Relaxed surfaces of Nb4S3GeTa14W6 (P4mm)

Miller indices refer to the conventional cell with roughly a = 4.7 Å, c = 22.2 Å. A slab's termination, or an adsorbate's site, needn't be the most stable one. Unless it was free, the lattice is the bulk crystal's, which may come from another functional.

A (001) slab (1 Ge, 4 Nb, 3 S, 14 Ta and 6 W atoms), relaxed in r2SCAN with the first 16 atoms held:
28
Lattice="4.6451 0 0 0 4.6451 0 0 0 35.0558" pbc="T T F"
Ta 0 0 11.771
Ta 2.323 2.323 11.764
Ta 2.323 0 13.48
Ta 0 2.323 13.48
W 0 0 15.054
W 2.323 2.323 15.055
Ta 2.323 0 16.607
Ta 0 2.323 16.607
Ta 0 0 18.336
Ta 2.323 2.323 18.339
W 2.323 0 19.87
W 0 2.323 19.87
Ta 0 0 21.485
Ta 2.323 2.323 21.477
W 2.323 0 23.098
W 0 2.323 23.098
S 2.323 0 7.441
S 0 2.323 7.441
Nb 0 0 8.446
Nb 2.323 2.323 8.446
Ta 2.323 0 10.162
Ta 0 2.323 10.162
Ta 2.323 2.323 24.605
Ta 0 0 24.655
Nb 2.323 0 26.39
Nb 0 2.323 26.39
S 2.323 2.323 27.215
Ge 0 0 27.618
